Relaxed crystal structures

Ta2AlC (P63/mmc), relaxed in PBE:
{"group": "P6_3/mmc", "cell": {"a": 3.093, "c": 13.958}, "sites": [["Ta", "4f", "1/3", "2/3", 0.09], ["Al", "2d", "1/3", "2/3", 0.75], ["C", "2a", 0, 0, 0]]}

Ta2GaC (P63/mmc), relaxed in PBE:
{"group": "P6_3/mmc", "cell": {"a": 3.123, "c": 13.642}, "sites": [["Ta", "4f", "1/3", "2/3", 0.0902], ["Ga", "2d", "1/3", "2/3", 0.75], ["C", "2a", 0, 0, 0]]}

Ta5Ga3C (P63/mcm), relaxed in PBE:
{"group": "P6_3/mcm", "cell": {"a": 7.712, "c": 5.372}, "sites": [["Ta", "4d", "1/3", "2/3", 0], ["Ta", "6g", 0.2332, 0, 0.25], ["Ga", "6g", 0.5932, 0, 0.25], ["C", "2b", 0, 0, 0]]}

Ta3V2Ga3C (P63/mcm), relaxed in PBE:
{"group": "P6_3/mcm", "cell": {"a": 7.605, "c": 5.141}, "sites": [["V", "4d", "1/3", "2/3", 0], ["Ta", "6g", 0.2353, 0, 0.25], ["Ga", "6g", 0.5881, 0, 0.25], ["C", "2b", 0, 0, 0]]}

Ta3Mo2Ga3C (P63/mcm), relaxed in PBE:
{"group": "P6_3/mcm", "cell": {"a": 7.659, "c": 5.261}, "sites": [["Mo", "4d", "1/3", "2/3", 0], ["Ta", "6g", 0.2317, 0, 0.25], ["Ga", "6g", 0.5903, 0, 0.25], ["C", "2b", 0, 0, 0]]}

Ta5Al3C (P63/mcm), relaxed in PBE:
{"group": "P6_3/mcm", "cell": {"a": 7.796, "c": 5.343}, "sites": [["Ta", "4d", "1/3", "2/3", 0], ["Ta", "6g", 0.2316, 0, 0.25], ["Al", "6g", 0.5915, 0, 0.25], ["C", "2b", 0, 0, 0]]}

Ta3Al2 (P4/mbm), no spin, relaxed in PBE:
{"group": "P4/mbm", "cell": {"a": 6.974, "c": 3.495}, "sites": [["Ta", "2a", 0, 0, 0], ["Ta", "4h", 0.1744, 0.6744, 0.5], ["Al", "4g", 0.3743, 0.8743, 0]]}

TiTaAlC (P63mc), relaxed in PBE:
{"group": "P6_3mc", "cell": {"a": 3.071, "c": 13.884}, "sites": [["Ta", "2b", "1/3", "2/3", 0.0904], ["Ti", "2b", "1/3", "2/3", 0.4162], ["Al", "2b", "1/3", "2/3", 0.754], ["C", "2a", 0, 0, -0.0012]]}

ScTaAlC (P63mc), relaxed in PBE:
{"group": "P6_3mc", "cell": {"a": 3.178, "c": 14.338}, "sites": [["Ta", "2b", "1/3", "2/3", 0.0802], ["Sc", "2b", "1/3", "2/3", 0.4071], ["Al", "2b", "1/3", "2/3", 0.7372], ["C", "2a", 0, 0, -0.0006]]}

TiTaGaC (P63mc), relaxed in PBE:
{"group": "P6_3mc", "cell": {"a": 3.088, "c": 13.589}, "sites": [["Ta", "2b", "1/3", "2/3", 0.0924], ["Ti", "2b", "1/3", "2/3", 0.416], ["Ga", "2b", "1/3", "2/3", 0.7564], ["C", "2a", 0, 0, -0.0002]]}

TiTaGaC (Pnma), relaxed in PBE:
{"group": "Pnma", "cell": {"a": 13.567, "b": 3.094, "c": 5.354}, "sites": [["Ta", "4c", 0.9107, 0.25, 0.9159], ["Ti", "4c", 0.0871, 0.25, 0.5832], ["Ga", "4c", 0.2505, 0.25, 0.9172], ["C", "4c", -0.001, 0.25, 0.2532]]}

HfTaGaC (P63mc), relaxed in PBE:
{"group": "P6_3mc", "cell": {"a": 3.184, "c": 13.923}, "sites": [["Ta", "2b", "1/3", "2/3", 0.0868], ["Hf", "2b", "1/3", "2/3", 0.4066], ["Ga", "2b", "1/3", "2/3", 0.7432], ["C", "2a", 0, 0, 0.0003]]}

TiTa2GaC2 (P63/mmc), no spin, relaxed in PBE:
{"group": "P6_3/mmc", "cell": {"a": 3.111, "c": 18.611}, "sites": [["Ti", "2a", 0, 0, 0], ["Ta", "4f", "1/3", "2/3", 0.1322], ["Ga", "2b", 0, 0, 0.25], ["C", "4f", "1/3", "2/3", 0.5684]]}
